Relaxed crystal structures

RbTlTa2O6 (Imma), relaxed in r2SCAN:
{"group": "Imma", "cell": {"a": 7.547, "b": 7.544, "c": 10.693}, "sites": [["Rb", "4b", 0, 0, 0.5], ["Tl", "4d", 0.25, 0.25, 0.75], ["Ta", "4a", 0, 0, 0], ["Ta", "4c", 0.25, 0.25, 0.25], ["O", "4e", 0, 0.25, 0.9395], ["O", "4e", 0, 0.25, 0.309], ["O", "16j", 0.185, 0.0644, 0.1251]]}

RbTl(IO3)2 (R3m), relaxed in r2SCAN:
{"group": "R3m", "cell": {"a": 6.357, "c": 15.956}, "sites": [["Rb", "3a", 0, 0, 0.256], ["Tl", "3a", 0, 0, 0.7485], ["I", "3a", 0, 0, 0.0025], ["I", "3a", 0, 0, 0.5003], ["O", "9b", 0.8537, 0.1463, 0.9493], ["O", "9b", 0.8545, 0.1455, 0.4466]]}

RbIO3 (I-43m), relaxed in r2SCAN:
{"group": "I-43m", "cell": {"a": 9.077}, "sites": [["Rb", "2a", 0, 0, 0], ["Rb", "6b", 0, 0.5, 0.5], ["I", "8c", 0.2622, 0.2622, 0.2622], ["O", "24g", 0.2463, 0.2463, 0.4611]]}
